Relaxed crystal structures

BaNi3O6 (C2/m), relaxed in r2SCAN+U:
{"group": "C2/m", "cell": {"a": 4.944, "b": 8.552, "c": 6.469, "beta": 107.67}, "sites": [["Ba", "2c", 0, 0, 0.5], ["Ni", "2b", 0, 0.5, 0], ["Ni", "4g", 0, 0.1672, 0], ["O", "4i", 0.2088, 0, 0.1612], ["O", "8j", 0.2428, 0.3211, 0.1625]]}

Ni5Te2O12 (R-3), relaxed in r2SCAN+U:
{"group": "R-3", "cell": {"a": 5.016, "c": 26.935}, "sites": [["Ni", "3a", 0, 0, 0], ["Ni", "6c", 0, 0, 0.1557], ["Ni", "6c", 0, 0, 0.255], ["Te", "6c", 0, 0, 0.4143], ["O", "18f", 0.3392, -0.0079, 0.0438], ["O", "18f", 0.6415, 0.0088, 0.1228]]}

Ba2Ni3Te2O12 (R3), relaxed in r2SCAN+U:
{"group": "R3", "cell": {"a": 5.145, "c": 35.997}, "sites": [["Ba", "3a", 0, 0, 0.08], ["Ba", "3a", 0, 0, 0.9203], ["Ni", "3a", 0, 0, 0.3335], ["Ni", "3a", 0, 0, 0.1696], ["Ni", "3a", 0, 0, 0.8307], ["Te", "3a", 0, 0, 0.6668], ["Te", "3a", 0, 0, 0.5001], ["O", "9b", 0.3829, -0.0062, 0.0298], ["O", "9b", 0.6109, -0.0062, -0.0295], ["O", "9b", 0.6507, 0.9762, 0.1372], ["O", "9b", 0.0161, 0.3574, 0.1965]]}

Ni5Te2O12 (R3), relaxed in r2SCAN+U:
{"group": "R3", "cell": {"a": 5.056, "c": 26.989}, "sites": [["Ni", "3a", 0, 0, 0.075], ["Ni", "3a", 0, 0, 0.923], ["Ni", "3a", 0, 0, 0.3326], ["Ni", "3a", 0, 0, 0.1759], ["Ni", "3a", 0, 0, 0.8229], ["Te", "3a", 0, 0, 0.6652], ["Te", "3a", 0, 0, 0.4987], ["O", "9b", 0.3568, -0.004, 0.0368], ["O", "9b", 0.636, -0.0097, -0.0391], ["O", "9b", 0.6714, 0.9703, 0.1267], ["O", "9b", -0.0028, 0.3655, 0.2049]]}
